Relaxed structures from a DFT study of these cases:
- N on O's site with added H near the interface of amorphous Al2O3 on amorphous InGaZnO4
- N on O's site near the interface of amorphous Al2O3 on amorphous InGaZnO4

They can include metastable forms and reference structures, such as a clean host or a free molecule. Learned potentials proposed many of the starting structures, and made any amorphous part.

A periodic cell (Al52Ga20In20NO157Zn20, charge +4, net moment 1 μB), relaxed in r2SCAN:
270
Lattice="11 0 0 0 11 0 0 0 25.6374" pbc="T T T"
O 7.518 9.433 0.189
O 0.553 10.129 0.229
In 2.515 3.922 0.44
O 5.778 7.1 0.644
In 9.494 9.75 0.556
Zn 3.447 0.608 0.716
Zn 6.391 10.764 0.845
In 3.693 7.519 1.048
O 5.727 3.143 1.125
Ga 5.64 5.211 1.071
O 1.521 7.841 1.137
O 9.124 4.32 1.256
O 3.797 5.379 1.264
In 0.187 6.252 1.307
Zn 10.688 3.127 1.535
O 10.879 1.212 1.598
O 3.514 9.851 1.578
O 2.912 2.223 1.665
Zn 1.621 9.669 1.883
O 0.875 4.474 2.245
O 8.475 7.434 2.426
O 8.926 10.393 2.529
O 5.925 0.255 2.604
Ga 6.009 2.128 2.588
N 9.653 7.318 2.649
O 6.42 5.336 2.853
Zn 8.14 4.291 2.976
Ga 10.394 0.341 3.141
O 4.447 7.673 3.069
O 7.702 2.322 3.202
Ga 2.905 2.072 3.473
O 0.493 9.769 3.468
O 1.123 6.782 3.612
In 4.347 9.836 3.56
O 4.723 2.616 3.86
O 2.945 0.349 4.041
Ga 1.387 4.891 3.97
Zn 5.01 4.662 4.06
Ga 10.884 8.052 4.1
In 7.522 10.663 4.116
In 6.227 7.228 4.249
Zn 2.998 7.115 4.256
O 1.714 3.026 4.456
O 9.337 4.142 4.529
O 3.23 5.196 4.545
O 6.081 9.293 4.586
O 10.242 1.248 4.7
Zn 8.482 2.327 4.982
Zn 1.708 10.238 5.013
O 3.039 8.835 5.116
O 8.02 6.953 5.219
O 6.238 4.104 5.542
Ga 5.511 2.409 5.622
Zn 10.995 3.061 5.591
O 6.791 1.096 5.659
O 0.82 5.004 5.814
O 8.679 10.13 5.805
O 10.782 8.224 5.875
O 5.126 6.73 6.044
In 8.375 5.089 6.084
In 2.698 4.106 6.387
O 3.932 2.275 6.537
O 1.02 10.736 6.743
In 9.972 0.453 6.844
O 9.386 2.542 6.822
Zn 0.385 6.559 6.835
In 8.779 8.239 6.796
In 4.104 8.3 6.88
Zn 2.477 1.053 7.156
O 1.276 2.696 7.207
O 4.457 10.387 7.237
Zn 5.672 5.423 7.423
O 9.55 6.279 7.507
In 6.564 10.809 7.458
O 1.909 7.612 7.581
Ga 0.947 9.193 7.833
O 7.435 4.516 7.864
O 7.059 8.796 7.876
O 4.005 4.476 7.965
O 8.439 0.399 8.329
O 6.025 1.848 8.427
In 8.022 2.584 8.502
Ga 4.368 2.706 8.51
O 10.232 8.972 8.508
O 3.277 1.188 9.003
In 0.286 3.119 8.974
O 4.261 8.33 8.998
Zn 8.543 5.557 9.111
Ga 3.966 10.254 9.086
O 10.961 1.032 9.156
O 5.961 6.132 9.32
O 2.06 9.774 9.261
Zn 2.392 7.628 9.562
O 9.447 3.798 9.661
In 6.32 8.194 9.722
Zn 1.622 0.493 10.016
O 5.597 10.431 10.001
Ga 10.072 7.947 10.094
O 1.731 3.921 10.158
In 9.401 0.183 10.277
O 8.392 7.113 10.265
O 4.577 3.381 10.355
Ga 4.795 5.257 10.403
O 0.595 6.983 10.381
Zn 5.985 1.336 10.478
O 7.892 1.682 10.558
O 3.278 6.373 10.764
Ga 2.961 2.973 11.265
O 9.799 9.405 11.259
O 2.161 1.37 11.61
In 1.42 5.466 11.638
In 9.005 2.954 11.729
O 3.38 9.277 11.82
Zn 7.556 6.389 12.012
Ga 4.256 7.485 12.012
O 5.922 8.443 11.975
O 10.221 1.14 12.127
O 5.471 5.89 12.079
O 5.15 1.26 12.222
Zn 5.008 10.333 12.173
O 10.868 3.687 12.345
O 8.169 4.66 12.486
O 2.862 4.179 12.626
Ga 0.915 1.153 12.932
Ga 9.796 8.953 13.05
O 8.3 7.821 13.25
Ga 2.271 9.063 13.284
O 0.514 8.23 13.37
Zn 4.412 4.854 13.481
O 0.463 5.55 13.55
O 3.211 7.269 13.484
Ga 5.97 1.96 13.663
O 7.87 2.142 13.666
Ga 6.674 8.492 13.8
O 1.457 10.685 13.851
O 5.923 3.764 14.015
O 6.248 10.244 14.05
Al 7.724 4.096 14.101
Al 0.008 3.96 14.19
O 0.683 2.3 14.326
O 9.53 10.06 14.503
Al 0.583 6.937 14.589
In 9.275 1.141 14.921
O 9.362 3.758 14.919
O 7.435 5.607 15.065
O 3.049 9.195 15.071
O 5.716 7.631 15.235
O 4.125 5.681 15.349
Al 3.597 7.484 15.306
O 5.346 1.468 15.375
O 10.159 7.245 15.555
Al 1.886 10.402 15.617
O 1.924 6.712 15.658
Al 6.158 10.931 15.673
O 3.034 3.357 15.764
Al 5.81 5.744 15.874
Al 9.8 9.007 15.949
O 0.66 4.229 15.953
Al 2.45 5.018 16.043
Al 1.364 2.478 16.07
Al 8.609 6.518 16.076
O 7.804 0.306 16.262
O 2.187 0.961 16.279
O 8.175 8.303 16.327
Al 4.583 2.767 16.389
O 0.403 9.67 16.38
O 10.491 1.885 16.572
Al 9.737 3.57 16.747
O 5.714 4.13 16.799
O 5.496 9.764 16.805
Al 6.513 8.265 16.939
O 8.914 5.163 17.215
O 8.035 2.806 17.27
O 3.907 7.656 17.258
O 6.67 6.429 17.385
Al 7.256 4.335 17.645
O 2.677 10.146 17.693
Al 7.855 1.148 17.824
O 2.46 5.209 17.807
Al 4.143 9.302 17.834
O 4.244 1.917 17.89
O 1.51 2.585 18.037
Al 2.59 1.026 18.127
Al 0.932 9.58 18.1
Al 2.706 6.863 18.319
O 10.296 3.536 18.546
Al 10.856 1.794 18.647
O 1.349 7.934 18.566
O 6.441 0.528 18.686
Al 1.163 4.298 18.679
O 6.765 8.531 18.72
O 10.188 9.101 18.655
O 9.281 0.834 18.808
O 0.84 0.222 18.85
O 0.13 5.729 19.04
Al 7.217 6.827 19.156
Al 9.45 5.054 19.305
Al 10.691 7.45 19.331
Al 5.036 1.484 19.434
O 7.472 4.712 19.36
O 8.943 6.83 19.374
O 4.545 9.336 19.62
Al 9.453 10.315 19.692
Al 6.366 9.969 19.805
O 3.335 0.836 19.872
O 3.498 6.726 19.899
O 1.974 4.218 20.305
O 5.963 6.395 20.339
O 5.904 2.799 20.401
O 0.434 1.953 20.476
O 7.969 10.177 20.552
Al 0.928 0.237 20.747
Al 6.108 4.628 20.73
Al 4.845 7.762 20.703
O 5.544 0.321 20.936
O 2.001 9.787 20.88
Al 2.991 5.478 21.026
Al 3.713 10.408 20.967
O 9.717 4.744 21.083
O 0.077 7.509 21.064
O 10.4 10.419 21.132
Al 1.35 3.033 21.46
O 6.2 8.749 21.473
Al 6.484 1.672 21.702
O 4.404 4.582 21.651
Al 1.659 8.185 21.773
Al 0.134 5.808 21.853
O 3.634 8.331 21.955
O 1.916 6.351 22.095
Al 7.616 9.515 22.138
O 8.187 2.133 22.192
Al 8.722 3.882 22.239
O 7.14 4.729 22.245
O 2.744 2.402 22.391
O 0.937 0.486 22.621
O 0.642 4.097 22.618
O 3.826 10.888 22.807
Al 4.141 3.336 22.881
Al 10.632 10.195 22.876
O 9.09 9.043 23.029
O 7.069 0.002 23.136
O 5.567 2.266 23.122
Al 2.46 0.891 23.288
O 0.791 8.86 23.316
O 10.304 6.085 23.401
O 5.119 6.529 23.546
Al 6.61 5.734 23.611
Al 4.177 7.955 23.575
Al 8.343 1.201 23.748
Al 5.333 10.803 23.73
O 9.262 3.817 23.947
Al 9.435 7.486 23.868
Al 0.001 4.357 24.214
O 7.714 7.055 24.164
O 5.417 9.106 24.25
O 9.846 0.358 24.311
O 4.032 3.438 24.644
O 2.909 8.102 24.754
O 2.154 0.907 24.975
Al 5.636 2.568 25.025
O 6.614 4.623 25.036
Al 1.156 8.486 25.04
O 7.515 2.013 25.096
Al 6.604 8.085 25.123
O 5.181 0.738 25.274
O 0.353 2.827 25.26
O 1.056 5.301 25.304
Ga 8.206 3.721 25.45
O 10.27 7.894 25.409
Al 0.431 1.014 25.453

A periodic cell (Al52Ga20In20NO157Zn20, charge +2, net moment 1 μB), relaxed in r2SCAN:
270
Lattice="11 0 0 0 11 0 0 0 25.6374" pbc="T T T"
O 7.532 9.456 0.183
O 0.363 10.037 0.304
In 2.487 3.913 0.473
Zn 3.399 0.571 0.703
O 5.757 7.094 0.653
Zn 6.503 10.878 0.822
In 9.425 9.283 0.963
O 5.731 3.121 1.118
Ga 5.629 5.194 1.061
In 3.644 7.497 1.08
O 1.481 7.791 1.137
O 9.137 4.273 1.249
O 3.793 5.36 1.262
In 0.097 6.203 1.291
Zn 10.725 3.1 1.554
O 3.455 9.828 1.587
O 10.901 1.2 1.653
O 2.922 2.195 1.66
Zn 1.564 9.622 1.889
O 0.907 4.473 2.248
O 8.496 7.572 2.299
O 5.931 0.24 2.602
Ga 6 2.129 2.607
N 9.748 7.297 2.629
O 8.915 10.417 2.662
O 6.435 5.306 2.83
Zn 8.173 4.264 2.972
O 4.473 7.671 3.068
Ga 10.433 0.338 3.199
O 7.699 2.308 3.204
Ga 2.9 2.051 3.477
O 0.51 9.757 3.512
In 4.346 9.828 3.535
O 1.245 6.81 3.711
O 4.713 2.624 3.862
Ga 1.431 4.921 3.972
In 6.417 7.24 3.982
O 2.957 0.336 4.077
Ga 10.848 7.97 4.078
Zn 5.054 4.722 4.152
In 7.505 10.68 4.187
O 1.72 3.028 4.444
Zn 3.104 7.123 4.434
O 9.31 4.117 4.56
O 3.257 5.182 4.609
O 6.077 9.258 4.633
O 10.231 1.242 4.755
Zn 8.46 2.324 5.023
Zn 1.76 10.134 5.048
O 8.101 6.984 5.142
O 3.211 8.86 5.226
O 6.299 4.045 5.526
Ga 5.485 2.395 5.615
Zn 10.976 3.053 5.573
O 6.801 1.13 5.664
O 0.787 4.963 5.803
O 5.308 6.652 5.873
O 10.767 8.239 5.853
O 8.6 10.202 5.95
In 8.304 5.117 6.059
In 2.662 4.093 6.416
O 3.926 2.278 6.55
In 4.806 8.478 6.673
Zn 0.303 6.512 6.813
In 8.789 8.249 6.772
O 1.034 10.704 6.761
In 10.017 0.456 6.937
O 9.383 2.514 6.877
Zn 2.463 1.05 7.156
O 1.248 2.658 7.206
O 4.638 10.514 7.191
Zn 5.654 5.442 7.425
O 9.472 6.296 7.483
In 6.7 10.893 7.516
O 1.75 7.481 7.612
O 6.939 8.744 7.746
Ga 0.958 9.12 7.82
O 4.019 4.474 7.946
O 7.415 4.532 7.868
O 8.496 0.406 8.458
O 6.069 1.88 8.474
Ga 4.388 2.704 8.516
O 10.216 8.982 8.496
In 8.055 2.634 8.559
O 4.32 8.322 8.784
O 3.308 1.164 8.98
In 0.307 3.112 9.003
Ga 4.007 10.221 8.977
Zn 8.52 5.593 9.105
O 2.122 9.737 9.201
O 10.985 1.042 9.29
O 5.939 6.132 9.327
Zn 2.486 7.478 9.388
O 9.478 3.865 9.643
In 6.304 8.196 9.71
Zn 1.689 0.41 10.023
O 5.625 10.408 9.968
O 1.807 3.967 10.05
Ga 10.068 7.961 10.086
O 8.342 7.172 10.236
O 4.583 3.383 10.349
In 9.412 0.235 10.437
Ga 4.773 5.262 10.427
O 0.535 6.943 10.388
Zn 6.029 1.337 10.494
O 7.931 1.773 10.627
O 3.275 6.407 10.749
Ga 2.936 3 11.227
O 9.807 9.393 11.284
O 2.116 1.403 11.579
In 1.263 5.398 11.636
In 9.133 3.047 11.75
O 3.379 9.308 11.82
Zn 7.527 6.408 11.997
Ga 4.221 7.5 12.013
O 5.909 8.448 11.972
O 5.446 5.912 12.09
O 5.162 1.26 12.214
Zn 5.01 10.339 12.174
O 10.974 3.709 12.252
O 10.092 1.048 12.39
O 8.099 4.67 12.456
O 2.865 4.213 12.568
Ga 0.882 1.247 12.922
Ga 9.805 8.95 13.079
O 8.296 7.815 13.253
Ga 2.272 9.107 13.287
O 0.529 8.272 13.422
Zn 4.364 4.886 13.486
O 3.221 7.322 13.519
Ga 5.939 2.004 13.661
O 7.817 2.195 13.715
O 0.624 5.605 13.67
Ga 6.668 8.492 13.792
O 1.47 10.751 13.827
O 5.877 3.804 14.034
O 6.24 10.242 14.038
Al 0.037 4.003 14.066
Al 7.709 4.103 14.083
O 0.774 2.389 14.325
O 9.505 10.025 14.541
Al 0.635 6.994 14.66
In 9.28 1.124 14.815
O 9.398 3.823 14.847
O 7.426 5.609 15.068
O 3.051 9.243 15.085
O 5.709 7.641 15.235
Al 3.611 7.526 15.326
O 5.315 1.471 15.365
O 4.105 5.706 15.36
O 10.176 7.267 15.591
Al 1.868 10.45 15.577
Al 6.156 10.944 15.654
O 3.025 3.389 15.776
O 1.95 6.788 15.773
Al 5.797 5.736 15.866
O 0.636 4.248 16.032
Al 9.794 9.016 16.004
Al 1.357 2.503 16.059
Al 2.423 5.048 16.06
Al 8.621 6.521 16.054
O 7.8 0.32 16.227
O 2.189 0.982 16.285
O 8.162 8.29 16.337
Al 4.569 2.779 16.381
O 0.419 9.69 16.368
O 10.482 1.885 16.514
Al 9.787 3.602 16.677
O 5.706 4.13 16.799
O 5.504 9.782 16.801
Al 6.494 8.258 16.934
O 8.043 2.821 17.231
O 8.914 5.173 17.202
O 3.942 7.684 17.281
O 6.641 6.425 17.387
Al 7.262 4.338 17.62
O 2.69 10.17 17.726
Al 7.86 1.166 17.779
O 2.482 5.21 17.833
Al 4.156 9.331 17.841
O 4.24 1.929 17.887
O 1.502 2.581 18.043
Al 2.586 1.04 18.123
Al 0.949 9.589 18.082
Al 2.707 6.881 18.301
O 10.287 3.534 18.52
Al 10.844 1.799 18.629
O 1.343 7.944 18.559
O 10.17 9.101 18.602
O 6.448 0.549 18.674
Al 1.148 4.302 18.652
O 6.751 8.534 18.717
O 0.824 0.22 18.837
O 9.274 0.833 18.779
O 0.114 5.736 18.999
Al 7.201 6.823 19.144
O 7.455 4.719 19.342
Al 9.44 5.052 19.27
Al 10.683 7.451 19.309
Al 5.039 1.499 19.425
O 8.929 6.832 19.368
O 4.545 9.354 19.63
Al 9.449 10.315 19.665
Al 6.364 9.982 19.793
O 3.325 0.862 19.877
O 3.477 6.743 19.902
O 1.935 4.222 20.306
O 5.948 6.403 20.339
O 5.891 2.812 20.4
O 0.416 1.944 20.459
O 7.966 10.18 20.536
Al 0.928 0.224 20.722
Al 6.095 4.637 20.725
Al 4.829 7.772 20.711
O 5.539 0.337 20.923
O 2.011 9.77 20.856
O 9.707 4.725 21.048
Al 2.966 5.481 21.014
O 0.078 7.498 21.041
Al 3.707 10.433 20.961
O 10.402 10.394 21.103
Al 1.33 3.014 21.454
O 6.188 8.759 21.476
O 4.378 4.58 21.639
Al 6.461 1.687 21.709
Al 0.113 5.791 21.84
Al 1.648 8.182 21.773
O 3.622 8.31 21.978
O 1.892 6.337 22.103
Al 7.609 9.522 22.125
O 8.16 2.144 22.179
Al 8.713 3.892 22.23
O 7.132 4.748 22.242
O 2.72 2.406 22.421
O 0.964 0.47 22.555
O 0.604 4.068 22.612
O 3.825 10.9 22.806
Al 4.115 3.352 22.892
Al 10.617 10.218 22.868
O 9.076 9.036 22.995
O 7.047 0.004 23.127
O 5.555 2.302 23.125
Al 2.436 0.877 23.307
O 10.228 6.058 23.345
O 0.772 8.866 23.316
Al 6.592 5.736 23.62
O 5.073 6.478 23.555
Al 4.146 7.916 23.599
Al 8.354 1.197 23.727
Al 5.322 10.766 23.739
Al 9.399 7.478 23.824
O 9.237 3.778 23.947
O 9.89 0.427 24.179
Al 10.98 4.272 24.22
O 7.674 7.073 24.165
O 5.394 9.076 24.259
O 3.997 3.414 24.661
O 2.87 8.081 24.766
O 2.051 0.753 24.983
Al 5.606 2.547 25.023
O 6.614 4.614 25.039
Al 1.097 8.455 25.049
O 7.499 1.969 25.099
Al 6.595 8.105 25.161
O 5.157 0.722 25.269
O 0.328 2.759 25.269
O 1.008 5.249 25.296
O 10.258 7.774 25.365
Al 0.309 0.914 25.468
Ga 8.19 3.68 25.46

A periodic cell (Al52Ga20In20NO157Zn20, charge +3), relaxed in r2SCAN:
270
Lattice="11 0 0 0 11 0 0 0 25.6374" pbc="T T T"
O 7.515 9.416 0.187
O 0.573 10.134 0.224
In 2.511 3.899 0.453
In 9.493 9.789 0.529
Zn 3.455 0.584 0.708
O 5.782 7.096 0.662
Zn 6.373 10.726 0.859
In 3.689 7.505 1.048
O 5.737 3.124 1.13
Ga 5.64 5.201 1.078
O 1.518 7.835 1.142
O 9.108 4.278 1.277
O 3.797 5.364 1.256
In 0.207 6.227 1.336
Zn 10.679 3.106 1.541
O 10.864 1.191 1.59
O 3.517 9.832 1.576
O 2.927 2.192 1.67
Zn 1.62 9.66 1.89
O 0.906 4.426 2.24
O 8.473 7.331 2.411
O 8.913 10.37 2.522
O 5.909 0.23 2.609
Ga 5.998 2.099 2.593
N 9.646 7.276 2.614
O 6.408 5.311 2.862
Zn 8.115 4.245 2.992
Ga 10.379 0.317 3.144
O 4.42 7.643 3.078
O 7.684 2.273 3.236
Ga 2.911 2.032 3.479
O 0.479 9.745 3.464
O 1.073 6.737 3.614
In 4.333 9.805 3.571
O 4.723 2.582 3.875
O 2.922 0.308 4.045
Ga 1.375 4.848 3.981
Zn 4.999 4.632 4.079
Ga 10.831 8.034 4.101
In 7.517 10.647 4.15
Zn 2.96 7.087 4.256
In 6.205 7.204 4.266
O 1.724 2.99 4.458
O 9.328 4.121 4.527
O 3.216 5.173 4.549
O 6.075 9.267 4.574
O 10.253 1.238 4.694
Zn 8.495 2.296 5.002
Zn 1.676 10.198 5.025
O 3.019 8.799 5.121
O 8.021 6.935 5.197
O 6.252 4.072 5.531
Ga 5.535 2.374 5.643
Zn 0.014 2.982 5.609
O 6.783 1.034 5.716
O 8.777 10.085 5.741
O 0.811 4.944 5.827
O 10.803 8.18 5.88
In 8.363 5.072 6.078
O 5.116 6.711 6.063
In 2.69 4.038 6.389
O 3.952 2.238 6.546
O 9.38 2.494 6.828
Zn 0.379 6.515 6.829
In 8.77 8.229 6.786
O 1.011 10.697 6.762
In 9.957 0.409 6.896
In 4.071 8.271 6.905
Zn 2.566 0.941 7.154
O 1.293 2.598 7.198
O 4.336 10.376 7.257
Zn 5.66 5.406 7.453
O 9.537 6.265 7.487
O 1.907 7.57 7.592
In 6.472 10.815 7.606
O 7.017 8.775 7.829
Ga 0.934 9.149 7.837
O 3.994 4.451 7.947
O 7.432 4.508 7.864
O 8.414 0.368 8.37
O 6.023 1.873 8.441
In 8.034 2.579 8.522
Ga 4.352 2.7 8.54
O 10.212 8.936 8.486
O 3.279 1.163 9.043
In 0.324 3.078 8.969
O 4.247 8.309 9.03
Zn 8.57 5.538 9.103
Ga 3.928 10.211 9.146
O 10.921 1.012 9.212
O 5.92 6.109 9.332
O 2.023 9.727 9.287
O 9.488 3.804 9.613
Zn 2.346 7.548 9.574
In 6.324 8.165 9.708
O 5.667 10.447 9.861
Zn 1.598 0.454 10.022
O 1.8 3.924 10.063
Ga 10.046 7.932 10.086
O 8.357 7.103 10.239
In 9.357 0.195 10.362
O 4.584 3.376 10.367
Ga 4.757 5.258 10.443
O 0.538 6.926 10.366
Zn 6.007 1.338 10.501
O 7.907 1.755 10.586
O 3.238 6.365 10.806
Ga 2.943 2.966 11.244
O 9.775 9.373 11.253
O 2.11 1.379 11.591
In 1.27 5.348 11.644
In 9.137 3.002 11.728
O 3.394 9.335 11.806
Zn 7.547 6.382 12.006
Ga 4.234 7.506 12.005
O 5.913 8.475 11.963
O 5.454 5.924 12.095
O 5.163 1.25 12.227
O 10.095 1.018 12.275
O 10.975 3.674 12.268
Zn 5.008 10.341 12.299
O 8.127 4.646 12.447
O 2.864 4.166 12.6
Ga 0.845 1.237 12.902
Ga 9.805 8.972 13.059
O 8.305 7.819 13.244
Ga 2.274 9.122 13.277
O 0.529 8.278 13.387
Zn 4.372 4.874 13.482
O 3.228 7.357 13.51
Ga 5.964 2.004 13.661
O 7.845 2.182 13.703
O 0.599 5.6 13.652
Ga 6.681 8.484 13.79
O 1.46 10.754 13.819
O 5.898 3.802 14.021
Al 0.02 3.994 14.077
Al 7.723 4.104 14.078
O 6.241 10.238 14.051
O 0.663 2.325 14.352
O 9.514 10.054 14.521
Al 0.635 7 14.628
In 9.309 1.156 14.853
O 9.387 3.817 14.871
O 7.434 5.621 15.054
O 3.054 9.263 15.082
O 5.717 7.649 15.234
O 4.111 5.716 15.343
Al 3.609 7.54 15.319
O 5.331 1.48 15.363
O 10.181 7.285 15.565
Al 1.863 10.465 15.569
O 1.948 6.794 15.743
Al 6.173 10.956 15.665
O 3.023 3.392 15.758
Al 5.803 5.752 15.855
O 0.641 4.249 16.001
Al 2.426 5.056 16.041
Al 8.632 6.534 16.038
Al 9.799 9.032 15.976
Al 1.351 2.508 16.066
O 7.818 0.338 16.237
O 2.187 0.992 16.285
O 8.171 8.305 16.327
Al 4.575 2.794 16.369
O 0.415 9.71 16.37
O 10.486 1.903 16.576
Al 9.784 3.621 16.7
O 5.714 4.146 16.787
O 5.515 9.792 16.803
Al 6.505 8.268 16.933
O 8.05 2.847 17.247
O 8.927 5.199 17.201
O 3.939 7.699 17.266
O 6.651 6.434 17.386
Al 7.267 4.37 17.618
O 2.694 10.19 17.736
Al 7.873 1.189 17.79
O 2.477 5.229 17.812
Al 4.158 9.345 17.832
O 4.252 1.947 17.877
O 1.514 2.601 18.047
Al 2.598 1.059 18.123
Al 0.951 9.612 18.085
Al 2.711 6.895 18.292
O 10.303 3.565 18.538
Al 10.851 1.82 18.625
O 1.357 7.968 18.567
O 10.186 9.123 18.622
O 6.459 0.563 18.672
Al 1.164 4.321 18.659
O 6.762 8.544 18.716
O 9.277 0.862 18.805
O 0.828 0.241 18.856
O 0.137 5.758 19.033
Al 7.219 6.837 19.144
O 7.475 4.74 19.344
Al 9.457 5.077 19.288
Al 10.697 7.476 19.319
Al 5.053 1.519 19.414
O 8.946 6.853 19.376
O 4.557 9.372 19.624
Al 9.464 10.339 19.671
Al 6.379 9.998 19.785
O 3.349 0.884 19.871
O 3.503 6.754 19.883
O 1.974 4.239 20.296
O 5.97 6.418 20.344
O 5.912 2.829 20.394
O 0.429 1.971 20.48
O 7.98 10.183 20.537
Al 0.927 0.257 20.741
Al 6.117 4.653 20.72
Al 4.848 7.789 20.693
O 5.561 0.351 20.924
O 2.022 9.819 20.888
Al 3.728 10.458 20.948
Al 2.996 5.499 21.005
O 9.72 4.764 21.076
O 0.088 7.534 21.054
O 10.406 10.423 21.121
Al 1.353 3.053 21.449
O 6.197 8.77 21.481
O 4.406 4.604 21.65
Al 6.485 1.703 21.694
Al 0.139 5.827 21.842
Al 1.676 8.2 21.763
O 3.636 8.317 21.96
O 1.918 6.36 22.083
Al 7.625 9.523 22.121
O 8.193 2.143 22.192
Al 8.734 3.895 22.234
O 7.147 4.738 22.242
O 2.745 2.417 22.388
O 0.933 0.496 22.625
O 0.641 4.107 22.615
O 3.839 10.904 22.796
Al 4.141 3.355 22.881
Al 10.64 10.192 22.864
O 9.094 9.046 23.014
O 5.573 2.289 23.118
O 7.074 10.999 23.135
Al 2.465 0.901 23.278
O 0.804 8.868 23.31
O 10.316 6.103 23.397
Al 6.62 5.728 23.616
O 5.132 6.529 23.582
Al 4.172 7.944 23.578
Al 8.342 1.198 23.74
Al 5.341 10.79 23.724
O 9.265 3.838 23.948
Al 9.438 7.496 23.867
Al 0.006 4.366 24.212
O 7.721 7.05 24.167
O 9.843 0.351 24.313
O 5.407 9.1 24.259
O 4.032 3.433 24.648
O 2.902 8.088 24.756
O 2.17 0.918 24.968
Al 5.638 2.56 25.024
O 6.617 4.619 25.043
Al 1.149 8.483 25.041
O 7.519 2.011 25.085
Al 6.597 8.07 25.121
O 5.19 0.728 25.267
O 0.356 2.824 25.259
O 1.057 5.298 25.314
O 10.268 7.927 25.398
Al 0.447 1.012 25.452
Ga 8.208 3.712 25.451
